Relaxed structures from a DFT study of the reaction O-H* + GeCl4 → O-GeCl3* + HCl (first ligand exchange) on α-cristobalite SiO2(101) with 4.9 single silanols per nm²

They can include metastable forms, forms that only their symmetry keeps from distorting, and reference structures, such as a clean host or a free molecule. Many lattices were held, and may come from another functional. Learned potentials proposed many of the starting structures, and made any amorphous part.

A slab (3 Cl, 1 Ge, 15 H, 64 O and 32 Si atoms), relaxed in r2SCAN+rVV10 with the first 40 atoms held:
115
Lattice="12.8567 0 0 -2.0524 12.6918 0 0 0 25" pbc="T T F"
H 7.08 2.814 6
H 3.353 5.987 6
H -0.375 9.16 6
H 8.755 12.333 6
H 1.73 0.184 6.474
H 10.859 3.357 6.474
H 7.132 6.53 6.474
H 3.405 9.703 6.474
O 5.86 1.102 7.332
O 2.133 4.275 7.332
O 11.262 7.448 7.332
O 7.535 10.621 7.332
Si 6.589 2.542 7.355
Si 2.862 5.715 7.355
Si -0.866 8.888 7.355
Si 8.264 12.061 7.355
Si 2.254 0.295 7.843
O 9.267 0.518 7.774
Si 11.383 3.467 7.843
O 5.539 3.691 7.774
Si 7.656 6.64 7.843
O 1.812 6.864 7.774
Si 3.929 9.813 7.843
O 10.941 10.037 7.774
O 0 2.816 7.898
O 9.129 5.989 7.898
O 5.402 9.162 7.898
O 1.675 12.335 7.898
Si 5.232 0.017 8.345
O 2.383 1.84 8.29
Si 1.505 3.19 8.345
O 11.512 5.013 8.29
Si 10.634 6.363 8.345
O 7.785 8.186 8.29
Si 6.907 9.536 8.345
O 4.058 11.358 8.29
O 7.806 2.577 8.414
O 4.078 5.75 8.414
O 0.351 8.923 8.414
O 9.481 12.096 8.414
Si 10.775 11.238 8.849
Si 9.108 1.719 8.854
O 10.409 2.677 8.865
Si 5.379 4.893 8.853
O 6.681 5.848 8.866
Si 1.651 8.065 8.853
O 2.952 9.022 8.867
O -0.772 12.187 8.868
O 5.25 0.642 9.837
O 1.527 3.828 9.825
O 10.669 7.01 9.82
O 6.926 10.18 9.823
O 10.527 10.663 10.337
O 8.93 1.149 10.354
O 5.191 4.321 10.353
O 1.462 7.485 10.351
O 0.112 2.126 11.243
O 9.223 5.318 11.209
O 5.467 8.508 11.221
Si 4.608 0.403 11.297
Si 0.867 3.56 11.268
Si 9.994 6.743 11.255
Si 6.257 9.925 11.264
O 1.74 11.689 11.257
O -0.168 4.753 11.609
O 8.961 7.935 11.591
O 5.241 11.126 11.616
O 3.6 1.615 11.651
Si 9.408 1.353 11.891
Si 5.68 4.536 11.884
Si 1.931 7.68 11.89
Si 11.034 10.834 11.862
O -0.351 10.183 12.001
O 10.882 0.74 12.135
O 7.152 3.924 12.123
O 3.409 7.089 12.139
O 9.53 2.919 12.275
O 5.795 6.102 12.262
O 2.026 9.248 12.28
Si 1.17 10.612 12.314
O -1.667 12.388 12.277
O 5.765 0.394 12.424
Si 12.433 1.093 12.383
O 2.032 3.602 12.388
Si 8.7 4.298 12.364
O 11.152 6.762 12.386
Si 4.956 7.476 12.37
O 7.422 9.926 12.386
Si -0.392 5.888 12.746
Si 8.732 9.052 12.744
O 8.351 0.579 12.831
Si 3.361 2.764 12.772
O 4.635 3.756 12.842
O 0.885 6.88 12.83
O 10.009 10.043 12.832
Si 5.052 12.24 12.785
O -0.186 1.779 13.843
O 8.92 5.016 13.814
O 5.174 8.176 13.827
O 1.317 11.327 13.772
H 0.72 1.742 14.181
O 2.985 2.119 14.216
H 9.821 4.96 14.168
O -0.747 5.18 14.169
H 6.082 8.172 14.163
O 8.389 8.32 14.158
O 4.871 11.539 14.231
H -0.366 4.311 14.341
H 8.711 7.417 14.276
H 4.846 10.575 14.268
H 3.583 1.494 14.641
Ge 1.229 10.777 15.419
Cl 2.571 9.186 15.763
Cl -0.754 10.173 15.833
Cl 1.749 12.469 16.586

A slab (3 Cl, 1 Ge, 15 H, 64 O and 32 Si atoms), relaxed in r2SCAN+rVV10 with the first 40 atoms held:
115
Lattice="12.8567 0 0 -2.0524 12.6918 0 0 0 25" pbc="T T F"
H 7.08 2.814 6
H 3.353 5.987 6
H -0.375 9.16 6
H 8.755 12.333 6
H 1.73 0.184 6.474
H 10.859 3.357 6.474
H 7.132 6.53 6.474
H 3.405 9.703 6.474
O 5.86 1.102 7.332
O 2.133 4.275 7.332
O 11.262 7.448 7.332
O 7.535 10.621 7.332
Si 6.589 2.542 7.355
Si 2.862 5.715 7.355
Si -0.866 8.888 7.355
Si 8.264 12.061 7.355
Si 2.254 0.295 7.843
O 9.267 0.518 7.774
Si 11.383 3.467 7.843
O 5.539 3.691 7.774
Si 7.656 6.64 7.843
O 1.812 6.864 7.774
Si 3.929 9.813 7.843
O 10.941 10.037 7.774
O 0 2.816 7.898
O 9.129 5.989 7.898
O 5.402 9.162 7.898
O 1.675 12.335 7.898
Si 5.232 0.017 8.345
O 2.383 1.84 8.29
Si 1.505 3.19 8.345
O 11.512 5.013 8.29
Si 10.634 6.363 8.345
O 7.785 8.186 8.29
Si 6.907 9.536 8.345
O 4.058 11.358 8.29
O 7.806 2.577 8.414
O 4.078 5.75 8.414
O 0.351 8.923 8.414
O 9.481 12.096 8.414
Si 1.648 8.064 8.849
Si 10.778 11.24 8.845
Si 9.108 1.72 8.851
O 10.409 2.677 8.864
Si 5.378 4.893 8.854
O 6.681 5.848 8.866
O 2.953 9.019 8.869
O -0.771 12.19 8.867
O 5.263 0.636 9.841
O 1.546 3.841 9.817
O 10.647 7.009 9.824
O 6.936 10.154 9.835
O 8.943 1.133 10.348
O 1.418 7.481 10.338
O 10.553 10.665 10.334
O 5.183 4.32 10.353
O 0.144 2.122 11.209
Si 4.637 0.371 11.302
Si 0.894 3.558 11.258
O 9.232 5.336 11.258
Si 10.009 6.756 11.284
O 5.481 8.503 11.278
Si 6.297 9.904 11.293
O 1.802 11.64 11.259
O -0.148 4.736 11.613
O 5.287 11.121 11.63
O 3.614 1.563 11.674
O 8.992 7.954 11.656
Si 11.091 10.847 11.847
Si 9.46 1.354 11.868
Si 5.695 4.507 11.881
Si 1.943 7.631 11.86
O 3.419 7.004 12.004
O -0.304 10.169 11.982
O 10.93 0.73 12.107
O 7.166 3.878 12.075
O 9.569 2.918 12.24
O -1.59 12.404 12.246
O 5.806 6.066 12.291
O 2.072 9.193 12.283
Si 1.222 10.563 12.31
O 5.797 0.361 12.431
Si 12.481 1.091 12.354
O 2.063 3.58 12.374
Si 8.701 4.277 12.371
O 11.197 6.76 12.38
Si 4.939 7.423 12.365
O 7.456 9.912 12.418
O 8.418 0.575 12.832
Si 3.379 2.733 12.774
O 4.663 3.709 12.841
Si -0.369 5.867 12.755
O 0.922 6.844 12.836
Si 8.803 9.09 12.804
O 10.059 10.105 12.834
Si 5.108 12.252 12.775
O -0.152 1.783 13.814
O 1.378 11.267 13.775
O 8.829 4.915 13.855
O 5.129 8.008 13.867
H 4.761 8.874 14.078
H 0.755 1.757 14.156
O 2.985 2.104 14.223
H 9.72 5.072 14.196
O -0.716 5.156 14.175
O 4.918 11.539 14.227
H -0.409 4.25 14.303
O 8.7 8.47 14.291
H 8.011 7.818 14.455
H 3.569 1.465 14.645
H 5.661 11.587 14.834
Ge 1.209 10.702 15.411
Cl -0.787 10.105 15.741
Cl 2.525 9.094 15.807
Cl 1.708 12.377 16.615

A slab (3 Cl, 1 Ge, 15 H, 64 O and 32 Si atoms), relaxed in r2SCAN+rVV10 with the first 40 atoms held:
115
Lattice="12.8567 0 0 -2.0524 12.6918 0 0 0 25" pbc="T T F"
H 7.08 2.814 6
H 3.353 5.987 6
H -0.375 9.16 6
H 8.755 12.333 6
H 1.73 0.184 6.474
H 10.859 3.357 6.474
H 7.132 6.53 6.474
H 3.405 9.703 6.474
O 5.86 1.102 7.332
O 2.133 4.275 7.332
O 11.262 7.448 7.332
O 7.535 10.621 7.332
Si 6.589 2.542 7.355
Si 2.862 5.715 7.355
Si -0.866 8.888 7.355
Si 8.264 12.061 7.355
Si 2.254 0.294 7.843
O 9.266 0.518 7.774
Si 11.383 3.467 7.843
O 5.539 3.691 7.774
Si 7.656 6.64 7.843
O 1.812 6.864 7.774
Si 3.929 9.813 7.843
O 10.942 10.037 7.774
O 0 2.816 7.898
O 9.129 5.989 7.898
O 5.402 9.162 7.898
O 1.675 12.335 7.898
Si 5.232 0.017 8.345
O 2.383 1.84 8.29
Si 1.505 3.19 8.345
O 11.512 5.013 8.29
Si 10.634 6.363 8.345
O 7.785 8.186 8.29
Si 6.907 9.536 8.345
O 4.058 11.358 8.29
O 7.806 2.577 8.414
O 4.078 5.75 8.414
O 0.351 8.923 8.414
O 9.48 12.096 8.414
Si 10.775 11.238 8.849
Si 9.108 1.719 8.855
O 10.409 2.676 8.865
Si 5.379 4.893 8.853
O 6.681 5.849 8.866
Si 1.652 8.065 8.853
O 2.953 9.023 8.868
O -0.772 12.187 8.869
O 5.253 0.642 9.837
O 1.527 3.827 9.826
O 10.67 7.011 9.82
O 6.926 10.184 9.821
O 10.526 10.661 10.336
O 8.931 1.147 10.355
O 5.192 4.322 10.354
O 1.465 7.484 10.351
O 0.109 2.132 11.249
O 9.223 5.322 11.211
O 5.469 8.511 11.22
Si 4.609 0.407 11.297
Si 0.868 3.564 11.271
Si 9.994 6.746 11.255
Si 6.258 9.929 11.263
O 1.734 11.697 11.259
O 3.604 1.623 11.646
O -0.162 4.762 11.612
O 8.961 7.939 11.59
O 5.241 11.129 11.615
Si 9.409 1.355 11.891
Si 5.682 4.539 11.885
Si 1.935 7.685 11.889
Si 11.034 10.834 11.861
O -0.351 10.182 11.999
O 10.881 0.741 12.139
O 7.153 3.926 12.126
O 3.412 7.094 12.143
O 9.532 2.921 12.271
O 5.797 6.105 12.261
O 2.03 9.255 12.272
Si 1.168 10.615 12.313
O -1.665 12.388 12.27
O 5.763 0.394 12.426
Si 12.433 1.092 12.386
O 2.034 3.605 12.391
Si 8.701 4.3 12.365
O 11.152 6.767 12.385
Si 4.96 7.481 12.37
O 7.423 9.932 12.384
Si -0.39 5.898 12.748
Si 8.732 9.056 12.744
O 8.349 0.584 12.83
Si 3.364 2.767 12.771
O 4.636 3.761 12.844
O 0.887 6.89 12.832
O 10.01 10.045 12.833
Si 5.053 12.243 12.786
O -0.185 1.767 13.849
O 8.924 5.015 13.815
O 5.183 8.18 13.826
O 1.314 11.322 13.776
H 0.722 1.732 14.186
O 2.993 2.116 14.215
H 9.824 4.959 14.169
O -0.752 5.197 14.173
H 6.095 8.184 14.155
O 8.382 8.324 14.156
O 4.879 11.543 14.233
H 8.708 7.424 14.28
H 4.841 10.58 14.27
H -0.333 4.355 14.38
H 3.587 1.477 14.624
Ge 1.218 10.737 15.412
Cl 2.594 9.171 15.736
Cl -0.757 10.08 15.788
Cl 1.69 12.414 16.619

A slab (3 Cl, 1 Ge, 15 H, 64 O and 32 Si atoms), relaxed in r2SCAN+rVV10 with the first 40 atoms held:
115
Lattice="12.8567 0 0 -2.0524 12.6918 0 0 0 25" pbc="T T F"
H 7.08 2.814 6
H 3.353 5.987 6
H -0.375 9.16 6
H 8.755 12.333 6
H 1.73 0.184 6.474
H 10.859 3.357 6.474
H 7.132 6.53 6.474
H 3.405 9.703 6.474
O 5.86 1.102 7.332
O 2.133 4.275 7.332
O 11.262 7.448 7.332
O 7.535 10.621 7.332
Si 6.589 2.542 7.355
Si 2.862 5.715 7.355
Si -0.866 8.888 7.355
Si 8.264 12.061 7.355
Si 2.254 0.295 7.843
O 9.267 0.518 7.774
Si 11.383 3.467 7.843
O 5.539 3.691 7.774
Si 7.656 6.64 7.843
O 1.812 6.864 7.774
Si 3.929 9.813 7.843
O 10.941 10.037 7.774
O 0 2.816 7.898
O 9.129 5.989 7.898
O 5.402 9.162 7.898
O 1.675 12.335 7.898
Si 5.232 0.017 8.345
O 2.383 1.84 8.29
Si 1.505 3.19 8.345
O 11.512 5.013 8.29
Si 10.634 6.363 8.345
O 7.785 8.186 8.29
Si 6.907 9.536 8.345
O 4.058 11.358 8.29
O 7.806 2.577 8.414
O 4.078 5.75 8.414
O 0.351 8.923 8.414
O 9.481 12.096 8.414
Si 1.647 8.064 8.849
Si 10.778 11.24 8.844
Si 9.109 1.72 8.851
O 10.409 2.677 8.865
Si 5.378 4.893 8.854
O 6.681 5.848 8.866
O 2.953 9.019 8.869
O -0.771 12.19 8.868
O 5.262 0.632 9.842
O 1.546 3.841 9.817
O 10.649 7.01 9.824
O 6.936 10.153 9.836
O 8.945 1.132 10.347
O 1.413 7.483 10.338
O 10.55 10.663 10.331
O 5.186 4.32 10.354
O 0.159 2.113 11.211
Si 4.645 0.364 11.308
Si 0.901 3.552 11.261
O 9.248 5.324 11.253
Si 10.016 6.749 11.284
O 5.491 8.494 11.276
Si 6.302 9.897 11.296
O 1.818 11.63 11.275
O -0.147 4.724 11.622
O 5.292 11.111 11.642
O 3.618 1.552 11.682
O 8.992 7.939 11.66
Si 11.097 10.839 11.84
Si 9.469 1.347 11.866
Si 5.703 4.502 11.881
Si 1.946 7.621 11.859
O 3.423 6.994 11.986
O -0.297 10.16 11.961
O 10.94 0.723 12.097
O 7.176 3.876 12.069
O 9.578 2.91 12.242
O -1.581 12.393 12.247
O 5.811 6.061 12.295
O 2.074 9.179 12.298
Si 1.223 10.55 12.316
O 5.81 0.362 12.431
Si 12.491 1.081 12.354
O 2.074 3.58 12.372
Si 8.712 4.27 12.368
O 11.205 6.759 12.379
Si 4.939 7.416 12.36
O 7.464 9.902 12.418
O 8.432 0.567 12.832
Si 3.387 2.729 12.776
O 4.676 3.699 12.841
Si -0.365 5.861 12.758
O 0.932 6.829 12.837
Si 8.811 9.081 12.802
O 10.068 10.095 12.827
Si 5.117 12.251 12.781
O -0.147 1.769 13.816
O 1.356 11.241 13.79
O 8.842 4.913 13.85
O 5.109 8.002 13.864
H 4.712 8.855 14.076
H 0.758 1.74 14.162
O 2.989 2.107 14.227
H 9.734 5.059 14.192
O -0.723 5.159 14.18
O 4.919 11.556 14.24
H -0.399 4.262 14.325
O 8.717 8.467 14.293
H 8.055 7.787 14.456
H 3.566 1.461 14.649
H 5.676 11.571 14.832
Ge 1.131 10.623 15.402
Cl -0.775 9.733 15.568
Cl 2.628 9.209 15.891
Cl 1.294 12.325 16.657
